Relaxed structures: Pm-3m LaPd3(111) on Pnma LaYO3(110)

2 cells of LaPd3(111) on 1 of LaYO3(110), with [10-1] along [001]; the film is strained by +1.8% and −0.8% in the plane and −0.3% along its normal. The learned potential PET-MAD placed the film on the substrate, for up to three pairs of terminations. DFT then relaxed up to 6 Å on each side of the interface, with the rest of the substrate held and the rest of the film rigid, and the same atoms of each slab alone.

The interface (26 La, 48 O, 30 Pd and 16 Y atoms), relaxed in r2SCAN+rVV10:
120
Lattice="5.8676 0 0 0 10.437 0 0 0 44.8" pbc="T T F"
La 0.001 0.406 6.797
O 0.98 8.805 7.12
O 3.73 0.076 7.203
O 5.114 2.582 7.482
Y 3.115 2.029 8.175
Y 0.057 7.206 8.212
O 1.216 0.8 8.724
La 2.731 9.196 8.955
O 2.197 3.803 9.063
O 4.95 5.612 9.375
O 1.75 7.033 9.436
La 0.004 3.44 9.528
O 5.052 8.65 9.545
O 4.035 1.315 9.962
Y 2.986 5.399 10.426
Y 5.862 0.146 10.591
O 1.8 9.455 11.147
O 0.74 2.078 11.499
La 0.102 7.219 11.554
O 4.045 3.841 11.72
O 1.202 5.166 11.856
La 3.013 1.761 12.043
O 3.699 6.891 12.065
O 4.741 10.002 12.381
Y 0 3.62 12.998
Y 2.934 8.839 12.998
O 1.126 7.676 13.614
O 2.17 0.339 13.937
La 2.841 5.522 13.987
O 4.741 2.061 14.168
O 1.808 3.412 14.297
O 5.104 5.134 14.528
La 5.774 10.388 14.478
O 4.06 8.234 14.851
Y 2.934 1.853 15.467
Y 0 7.071 15.467
O 1.808 5.908 16.084
O 0.764 9.008 16.407
La 0.093 3.754 16.457
O 4.06 0.294 16.638
O 1.126 1.644 16.767
La 3.027 8.621 16.948
O 3.697 3.366 16.998
O 4.741 6.466 17.321
Y 0 0.085 17.937
Y 2.934 5.303 17.937
O 1.126 4.141 18.554
La 2.841 1.986 18.927
O 2.17 7.24 18.877
O 4.741 8.963 19.108
O 1.808 10.313 19.237
La 5.774 6.853 19.418
O 5.104 1.599 19.468
O 4.06 4.698 19.791
Y 0 3.536 20.407
Y 2.934 8.754 20.407
O 1.733 2.32 21.05
La 0.089 0.181 21.449
O 0.792 5.441 21.402
O 4.167 7.237 21.565
O 1.163 8.554 21.74
O 3.66 10.324 21.847
La 3.091 5.187 21.94
O 4.681 2.957 22.205
Y 2.933 1.78 22.781
Y 0.087 6.955 23.015
O 1.182 0.65 23.624
La 2.926 8.928 23.77
O 4.698 5.351 23.937
O 2.109 6.677 23.956
O 2.254 3.555 24.228
O 5.141 8.618 24.233
La 5.738 3.196 24.29
O 4.254 1.064 24.502
Y 3.116 5.339 25.406
Y 0.048 10.253 25.416
O 2.174 9.645 25.915
La 2.838 1.749 26.193
O 4.301 3.671 26.209
O 0.545 1.884 26.351
La 2.549 8.673 27.961
La 5.64 3.465 28.065
Pd 1.15 6.144 28.212
Pd 4.091 6.211 28.26
Pd 5.5 8.673 28.306
Pd 1.032 0.727 28.499
Pd 4.187 0.697 28.547
Pd 2.671 3.858 28.486
La 2.623 1.766 30.744
Pd 5.567 1.836 30.745
Pd 1.155 4.369 30.726
Pd 4.169 4.355 30.746
Pd 2.627 6.963 30.67
La 5.573 6.982 30.687
Pd 1.192 9.553 30.698
Pd 4.045 9.507 30.752
Pd 2.64 0.025 33.102
La 5.574 0.027 33.102
Pd 1.173 2.636 33.102
Pd 4.107 2.637 33.101
La 2.64 5.245 33.102
Pd 5.574 5.244 33.102
Pd 1.174 7.856 33.101
Pd 4.107 7.854 33.102
Pd 1.202 0.914 35.507
Pd 4.075 0.912 35.508
Pd 2.638 3.452 35.507
La 5.574 3.505 35.497
Pd 1.142 6.131 35.508
Pd 4.136 6.133 35.507
La 2.64 8.724 35.497
Pd 5.572 8.67 35.507
Pd 5.573 1.745 37.808
Pd 1.19 4.395 37.807
Pd 4.087 4.398 37.805
Pd 2.639 6.963 37.808
Pd 1.153 9.616 37.805
Pd 4.124 9.613 37.807
La 2.637 1.764 38.025
La 5.571 6.983 38.025

The strained slab of Pm-3m LaPd3(111) alone (10 La and 30 Pd atoms), relaxed in r2SCAN+rVV10:
40
Lattice="5.8676 0 0 0 10.437 0 0 0 23.04" pbc="T T F"
La 5.573 3.499 6.576
La 2.639 8.718 6.575
Pd 1.145 0.863 6.834
Pd 4.14 0.863 6.834
Pd 2.642 3.544 6.832
Pd 1.206 6.082 6.834
Pd 4.078 6.082 6.835
Pd 5.576 8.763 6.832
La 2.643 1.764 9.138
Pd 5.577 1.812 9.122
Pd 1.151 4.359 9.123
Pd 4.134 4.359 9.123
Pd 2.643 7.031 9.122
La 5.577 6.982 9.138
Pd 1.201 9.578 9.123
Pd 4.085 9.578 9.123
Pd 2.643 0.033 11.523
La 5.577 0.034 11.523
Pd 1.176 2.643 11.523
Pd 4.11 2.644 11.522
La 2.643 5.252 11.523
Pd 5.577 5.251 11.523
Pd 1.176 7.863 11.522
Pd 4.11 7.861 11.523
Pd 1.205 0.921 13.928
Pd 4.078 0.919 13.93
Pd 2.641 3.459 13.928
La 5.577 3.512 13.918
Pd 1.144 6.138 13.93
Pd 4.139 6.14 13.928
La 2.643 8.731 13.918
Pd 5.574 8.677 13.928
Pd 5.575 1.752 16.229
Pd 1.193 4.402 16.229
Pd 4.089 4.405 16.227
Pd 2.642 6.97 16.229
Pd 1.155 9.623 16.227
Pd 4.127 9.62 16.229
La 2.639 1.771 16.447
La 5.573 6.99 16.447
